Relaxed surfaces of SnCZr3 (Pm-3m)

Miller indices refer to the conventional cell with roughly a = 4.5 Å. A slab's termination, or an adsorbate's site, needn't be the most stable one. Unless it was free, the lattice is the bulk crystal's, which may come from another functional.

A (100) slab (3 C, 3 Sn and 9 Zr atoms), relaxed in r2SCAN+rVV10 with the first 5 atoms held:
15
Lattice="4.5512 0 0 0 4.5512 0 0 0 26.378" pbc="T T F"
Sn 0 0 12.051
Zr 2.276 2.276 12.051
Zr 2.276 0 14.327
Zr 0 2.276 14.327
C 2.276 2.276 14.327
Sn 0 0 7.603
Zr 2.276 2.276 7.595
C 2.276 2.276 9.687
Zr 2.276 0 9.932
Zr 0 2.276 9.932
Sn 0 0 16.603
Zr 2.276 2.276 16.571
Zr 2.276 0 18.681
Zr 0 2.276 18.681
C 2.276 2.276 19.019

A (110) slab (5 C, 5 Sn and 15 Zr atoms), relaxed in r2SCAN+rVV10 with the first 13 atoms held:
25
Lattice="4.5512 0 0 0 6.4364 0 0 0 31.091" pbc="T T F"
Sn 0 0 12.327
Zr 0 3.218 12.327
C 2.276 3.218 12.327
Zr 2.276 1.609 13.936
Zr 2.276 4.827 13.936
Zr 0 0 15.545
C 2.276 0 15.545
Sn 0 3.218 15.545
Zr 2.276 1.609 17.155
Zr 2.276 4.827 17.155
Sn 0 0 18.764
Zr 0 3.218 18.764
C 2.276 3.218 18.764
Zr 2.276 1.653 7.914
C 2.276 6.366 9.023
Sn 0 3.005 9.193
Zr 0 6.148 9.159
Zr 2.276 4.607 10.54
Zr 2.276 1.419 10.874
Zr 2.276 1.419 20.217
Zr 2.276 4.607 20.551
Sn 0 3.005 21.898
Zr 0 6.148 21.932
C 2.276 6.366 22.068
Zr 2.276 1.653 23.177

A (311) slab (16 C, 16 Sn and 48 Zr atoms), relaxed in r2SCAN+rVV10 with the first 22 atoms held:
80
Lattice="11.1482 0 0 -3.7161 12.3248 0 0 0 25.978" pbc="T T F"
C 0 0 11.617
C -1.858 6.162 11.617
Sn 3.716 1.12 12.303
Zr 9.29 1.12 12.303
Zr 2.787 4.202 12.303
Zr 8.361 4.202 12.303
Sn 1.858 7.283 12.303
Zr 7.432 7.283 12.303
Zr 0.929 10.364 12.303
Zr 6.503 10.364 12.303
C 7.432 2.241 12.989
C 5.574 8.403 12.989
Zr 0.929 0.28 13.675
Zr 6.503 0.28 13.675
Sn 0 3.361 13.675
Zr 5.574 3.361 13.675
Zr -0.929 6.442 13.675
Zr 4.645 6.442 13.675
Sn -1.858 9.524 13.675
Zr 3.716 9.524 13.675
C 3.716 4.482 14.361
C 1.858 10.644 14.361
C 5.489 11.733 7.829
Sn 2.094 0.647 8.277
Sn 0.157 6.753 8.287
Zr 0.789 3.574 8.398
Zr -1.045 9.79 8.388
Zr 7.628 0.613 8.481
Zr 4.818 9.87 8.484
Zr 6.625 3.72 8.57
Zr 5.71 6.726 8.571
C 5.673 1.779 8.79
C 3.842 7.807 8.794
Zr 6.903 12.162 9.362
Zr 3.791 2.843 9.511
Zr 2.846 5.881 9.486
Zr 8.692 5.982 9.512
Zr 1.909 8.899 9.47
Zr 0.971 12.126 9.487
Sn 9.33 2.843 9.632
Sn 7.493 8.952 9.621
C 0.048 10.097 10.149
C 1.853 3.918 10.172
Zr 6.442 1.926 11.018
Sn 5.578 5.046 11.012
Zr 4.565 8.116 11.02
Sn 3.678 11.191 10.968
Zr 1.01 1.982 11.081
Zr 0.082 5.07 11.072
Zr -0.847 8.157 11.065
Zr -1.774 11.216 11.071
Zr 2.705 2.487 14.913
Zr 1.776 5.574 14.905
Zr 0.848 8.663 14.897
Zr -0.084 11.753 14.907
Zr 8.442 2.528 14.958
Sn 7.428 5.598 14.966
Zr 6.564 8.718 14.96
Sn 5.612 11.778 15.01
C 1.81 0.547 15.829
C 0.005 6.726 15.806
Sn 3.676 7.801 16.346
Sn 5.513 1.692 16.357
Zr -0.051 1.746 16.508
Zr 4.314 4.662 16.466
Zr -0.988 4.763 16.492
Zr -1.933 7.801 16.467
Zr -2.829 10.843 16.491
Zr 2.387 10.807 16.616
C 9.164 2.837 17.184
C 7.333 8.865 17.188
Zr 7.296 3.918 17.407
Zr 6.381 6.924 17.408
Zr 8.188 0.774 17.494
Zr 5.378 10.031 17.496
Zr 2.903 0.854 17.59
Zr 1.069 7.07 17.58
Sn 1.701 3.892 17.691
Sn -0.236 9.997 17.701
C 3.801 11.236 18.149

A (211) slab (6 C, 6 Sn and 18 Zr atoms), relaxed in r2SCAN+rVV10 with the first 10 atoms held:
30
Lattice="6.4364 0 0 0 7.8829 0 0 0 25.2192" pbc="T T F"
C 0 1.314 11.216
Sn 0 5.255 11.216
Zr 3.218 5.255 11.216
Zr 1.609 0 12.145
Zr 4.827 0 12.145
Zr 0 2.628 13.074
Sn 3.218 2.628 13.074
C 3.218 6.569 13.074
Zr 1.609 5.255 14.003
Zr 4.827 5.255 14.003
Sn 0 2.918 7.584
Zr 3.218 2.537 7.752
C 0 6.575 7.859
Zr 1.597 5.388 8.43
Zr 4.84 5.388 8.43
Zr 0 0.357 9.115
C 3.218 3.96 9.272
Sn 3.218 0.035 9.411
Zr 1.617 2.719 10.419
Zr 4.819 2.719 10.419
Zr 3.218 0.078 14.829
Sn 0 7.862 14.857
C 0 3.949 15.012
Zr 1.651 2.614 15.956
Zr 4.785 2.614 15.956
Sn 3.218 5.181 16.829
C 3.218 1.211 16.892
Zr 0 4.99 16.929
Zr 1.588 7.651 17.337
Zr 4.849 7.651 17.337

A (111) slab (12 C, 12 Sn and 36 Zr atoms), relaxed in r2SCAN+rVV10 with the first 22 atoms held:
60
Lattice="6.4364 0 0 0 11.1482 0 0 0 30.7659" pbc="T T F"
C 0 3.716 12.755
C 3.218 9.29 12.755
Zr 0 1.858 14.069
Sn 3.218 1.858 14.069
Zr 1.609 4.645 14.069
Zr 4.827 4.645 14.069
Sn 0 7.432 14.069
Zr 3.218 7.432 14.069
Zr 1.609 10.219 14.069
Zr 4.827 10.219 14.069
C 0 0 15.383
C 3.218 5.574 15.383
Zr 1.609 0.929 16.697
Zr 4.827 0.929 16.697
Sn 0 3.716 16.697
Zr 3.218 3.716 16.697
Zr 1.609 6.503 16.697
Zr 4.827 6.503 16.697
Zr 0 9.29 16.697
Sn 3.218 9.29 16.697
C 3.218 1.858 18.011
C 0 7.432 18.011
C 0 10.671 7.93
Zr 0 8.624 8.175
Zr 3.218 3.101 8.382
Sn 3.218 8.771 8.54
Sn 0 3.336 8.633
Zr 1.627 0.303 8.973
Zr 4.809 0.303 8.973
Zr 1.573 5.918 9.111
Zr 4.863 5.918 9.111
C 3.218 1.768 10.01
C 0 7.364 10.016
Zr 1.603 8.562 11.228
Zr 4.833 8.562 11.228
Zr 1.635 2.986 11.288
Zr 4.802 2.986 11.288
Sn 0 0.101 11.549
Sn 3.218 5.665 11.585
Zr 3.218 0.172 11.653
Zr 0 5.716 11.673
Zr 0 5.402 19.113
Zr 3.218 11.006 19.093
Sn 3.218 5.473 19.217
Sn 0 11.057 19.181
Zr 1.583 2.588 19.478
Zr 4.853 2.588 19.478
Zr 1.615 8.16 19.538
Zr 4.821 8.16 19.538
C 0 3.806 20.756
C 3.218 9.359 20.75
Zr 1.645 10.804 21.655
Zr 4.791 10.804 21.655
Zr 1.591 5.271 21.793
Zr 4.845 5.271 21.793
Sn 3.218 2.239 22.133
Sn 0 7.952 22.226
Zr 0 2.474 22.384
Zr 3.218 8.098 22.591
C 3.218 6.051 22.836

A (310) slab (8 C, 8 Sn and 24 Zr atoms), relaxed in r2SCAN+rVV10 with the first 12 atoms held:
40
Lattice="4.5512 0 0 0 14.3922 0 0 0 26.5138" pbc="T T F"
Zr 2.276 6.476 11.818
Zr 2.276 13.673 11.818
Zr 0 4.318 12.537
C 2.276 4.318 12.537
Sn 0 11.514 12.537
Zr 2.276 2.159 13.257
Zr 2.276 9.355 13.257
Zr 0 0 13.976
C 2.276 0 13.976
Sn 0 7.196 13.976
Zr 2.276 5.037 14.696
Zr 2.276 12.233 14.696
Zr 2.276 11.846 7.785
C 2.276 2.799 8.251
Zr 0 3.127 8.377
Sn 0 10.039 8.386
Zr 2.276 7.942 9.036
Zr 2.276 0.818 9.112
C 2.276 12.947 9.54
Sn 0 5.86 9.666
Zr 0 12.942 9.829
Zr 2.276 3.806 10.322
Zr 2.276 10.825 10.563
C 2.276 8.601 11.023
Sn 0 1.466 11.062
Zr 0 8.671 11.274
Zr 0 10.029 15.27
Sn 0 2.907 15.399
C 2.276 10.07 15.479
Zr 2.276 0.759 16.08
Zr 2.276 7.849 16.205
C 2.276 5.682 16.886
Sn 0 12.887 16.929
Zr 0 5.744 17.093
Zr 2.276 3.497 17.529
Zr 2.276 10.556 17.568
Zr 0 1.405 17.998
Sn 0 8.65 18.063
C 2.276 1.412 18.436
Zr 2.276 13.737 18.751

A (311) slab (8 C, 8 Sn and 24 Zr atoms), relaxed in r2SCAN+rVV10 with the first 15 atoms held:
40
Lattice="6.4364 0 0 3.2182 10.6736 0 0 0 25.2918" pbc="T T F"
C 3.218 2.911 10.931
Zr 1.609 1.455 11.617
Zr 4.827 1.455 11.617
Sn 3.218 6.792 11.617
Zr 6.436 6.792 11.617
C 0 0 12.303
Zr 3.218 3.881 12.989
Sn 6.436 3.881 12.989
Zr 4.827 9.218 12.989
Zr 8.045 9.218 12.989
C 6.436 7.763 13.675
Sn 3.218 0.97 14.361
Zr 6.436 0.97 14.361
Zr 4.827 6.307 14.361
Zr 8.045 6.307 14.361
Sn 3.218 5.02 7.602
Zr 6.436 4.72 7.701
Zr 4.852 10.346 7.876
Zr 8.02 10.346 7.876
C 3.218 8.855 8.116
Zr 3.218 2.275 8.821
Zr 4.813 7.339 8.751
Zr 8.06 7.339 8.751
Sn 6.436 1.998 8.936
C 6.436 5.864 9.471
Zr 3.218 9.631 10.327
Sn 6.436 9.711 10.305
Zr 1.601 4.448 10.373
Zr 4.836 4.448 10.373
C 3.218 4.842 15.147
Sn 3.218 8.725 15.695
Zr 1.561 3.346 15.756
Zr 4.876 3.346 15.756
Zr 6.436 8.409 15.958
C 6.436 1.901 16.585
Zr 1.611 0.327 16.884
Zr 4.825 0.327 16.884
Zr 3.218 5.976 16.937
Sn 6.436 5.612 17.057
C 6.436 9.83 17.552

A (310) slab (8 C, 8 Sn and 24 Zr atoms), relaxed in r2SCAN+rVV10 with the first 15 atoms held:
40
Lattice="4.5512 0 0 0 14.3922 0 0 0 25.7942" pbc="T T F"
Zr 2.276 2.159 11.098
Zr 2.276 9.355 11.098
Zr 0 0 11.818
C 2.276 0 11.818
Sn 0 7.196 11.818
Zr 2.276 5.037 12.537
Zr 2.276 12.233 12.537
Sn 0 2.878 13.257
Zr 0 10.075 13.257
C 2.276 10.075 13.257
Zr 2.276 0.72 13.976
Zr 2.276 7.916 13.976
Zr 0 5.757 14.696
C 2.276 5.757 14.696
Sn 0 12.953 14.696
C 2.276 12.848 7.53
Zr 0 13.148 7.647
Sn 0 5.639 7.691
Zr 2.276 3.596 8.298
Zr 2.276 10.869 8.425
Zr 0 8.52 8.789
C 2.276 8.676 8.849
Sn 0 1.494 8.953
Zr 2.276 6.484 9.544
Zr 2.276 13.848 9.606
C 2.276 4.315 10.317
Sn 0 11.529 10.355
Zr 0 4.337 10.501
Zr 2.276 3.542 15.269
Zr 2.276 10.788 15.368
Zr 0 1.357 16
C 2.276 1.417 16.244
Sn 0 8.529 16.232
Zr 2.276 13.534 16.714
Zr 2.276 6.189 16.847
Zr 0 11.412 17.307
Sn 0 4.235 17.446
C 2.276 11.463 17.691
Zr 2.276 2.435 18.04
Zr 2.276 9.399 18.061
